Relaxed structures: Ra2AuO3

Films of Ra2AuO3 were cut with (001), (010) or (100) faces. Each has the bulk's composition, and bare surfaces. Indices refer to the conventional cell of the ordered crystal (Immm). The in-plane lattice was held at the bulk's, and all atoms relaxed.

Ra2AuO3 (Immm), relaxed in PBEsol:
{"group": "Immm", "cell": {"a": 3.854, "b": 4.474, "c": 13.405}, "sites": [["Au", "2a", 0, 0, 0], ["O", "2d", 0, 0.5, 0], ["O", "4i", 0, 0, 0.1539], ["Ra", "4i", 0, 0, 0.3547]]}

The (001) surface of Ra2AuO3 (Immm), 13.4 Å film, relaxed in r2SCAN:
12
Lattice="4.5101 0 0 0 3.8989 0 0 0 23.8249" pbc="T T F"
Ra 0 0 6.542
O 2.255 1.949 6.473
O 0 1.949 8.478
Au 2.255 1.949 8.529
Ra 0 0 10.49
O 2.255 1.949 10.62
O 0 0 13.204
Ra 2.255 1.949 13.335
Au 0 0 15.296
O 2.255 0 15.347
Ra 2.255 1.949 17.282
O 0 0 17.352

The (001) surface of Ra2AuO3 (Immm), 13.4 Å film, relaxed in PBEsol:
12
Lattice="4.4743 0 0 0 3.854 0 0 0 23.8249" pbc="T T F"
O 2.237 1.927 6.525
Ra 0 0 6.597
O 0 1.927 8.513
Au 2.237 1.927 8.568
Ra 0 0 10.508
O 2.237 1.927 10.644
O 0 0 13.181
Ra 2.237 1.927 13.317
Au 0 0 15.257
O 2.237 0 15.312
Ra 2.237 1.927 17.228
O 0 0 17.3

The (010) surface of Ra2AuO3 (Immm), 8.9 Å film, relaxed in r2SCAN:
24
Lattice="13.5553 0 0 0 3.8989 0 0 0 19.7103" pbc="T T F"
O 0 0 6.223
Ra 2.153 1.949 6.384
Ra 11.402 1.949 6.384
Au 6.778 1.949 6.662
O 4.721 1.949 6.85
O 8.835 1.949 6.85
Au 0 0 8.281
O 2.048 0 8.291
O 11.507 0 8.291
Ra 4.875 0 8.745
Ra 8.68 0 8.745
O 6.778 1.949 9.451
O 0 0 10.259
Ra 1.903 1.949 10.966
Ra 11.653 1.949 10.966
O 4.73 1.949 11.419
Au 6.778 1.949 11.429
O 8.826 1.949 11.419
O 2.057 0 12.86
O 11.498 0 12.86
Au 0 0 13.048
Ra 4.624 0 13.327
Ra 8.931 0 13.327
O 6.778 1.949 13.487

The (010) surface of Ra2AuO3 (Immm), 8.9 Å film, relaxed in PBEsol:
24
Lattice="13.4046 0 0 0 3.854 0 0 0 19.7103" pbc="T T F"
O 0 0 6.243
Ra 2.128 1.927 6.41
Ra 11.277 1.927 6.41
Au 6.702 1.927 6.699
O 4.662 1.927 6.864
O 8.742 1.927 6.864
Au 0 0 8.294
O 2.039 0 8.303
O 11.366 0 8.303
Ra 4.816 0 8.752
Ra 8.588 0 8.752
O 6.702 1.927 9.442
O 0 0 10.268
Ra 1.886 1.927 10.958
Ra 11.519 1.927 10.958
O 4.664 1.927 11.407
Au 6.702 1.927 11.416
O 8.741 1.927 11.407
O 2.04 0 12.846
O 11.365 0 12.846
Au 0 0 13.012
Ra 4.574 0 13.3
Ra 8.83 0 13.3
O 6.702 1.927 13.467

The (100) surface of Ra2AuO3 (Immm), 7.7 Å film, relaxed in r2SCAN:
24
Lattice="13.5553 0 0 0 4.5101 0 0 0 18.7812" pbc="T T F"
Ra 2.348 2.255 6.3
Ra 11.207 2.255 6.3
Au 6.778 2.255 7.115
O 6.778 0 7.153
O 4.706 2.255 7.237
O 8.85 2.255 7.237
Au 0 0 7.71
O 2.096 0 7.708
O 11.46 0 7.708
O 0 2.255 7.736
Ra 4.806 0 8.731
Ra 8.749 0 8.731
Ra 1.972 2.255 10.05
Ra 11.584 2.255 10.05
O 6.778 0 11.045
O 4.682 2.255 11.074
Au 6.778 2.255 11.071
O 8.873 2.255 11.074
O 2.072 0 11.544
O 11.483 0 11.544
O 0 2.255 11.628
Au 0 0 11.666
Ra 4.429 0 12.481
Ra 9.126 0 12.481

The (100) surface of Ra2AuO3 (Immm), 7.7 Å film, relaxed in PBEsol:
24
Lattice="13.4046 0 0 0 4.4743 0 0 0 18.7812" pbc="T T F"
Ra 2.316 2.237 6.334
Ra 11.089 2.237 6.334
O 6.702 0 7.176
Au 6.702 2.237 7.151
O 4.642 2.237 7.255
O 8.763 2.237 7.255
Au 0 0 7.724
O 2.081 0 7.717
O 11.323 0 7.717
O 0 2.237 7.759
Ra 4.743 0 8.734
Ra 8.662 0 8.734
Ra 1.96 2.237 10.047
Ra 11.445 2.237 10.047
O 6.702 0 11.022
O 4.621 2.237 11.064
Au 6.702 2.237 11.057
O 8.784 2.237 11.064
O 2.061 0 11.526
O 11.344 0 11.526
Au 0 0 11.631
O 0 2.237 11.605
Ra 4.386 0 12.447
Ra 9.018 0 12.447
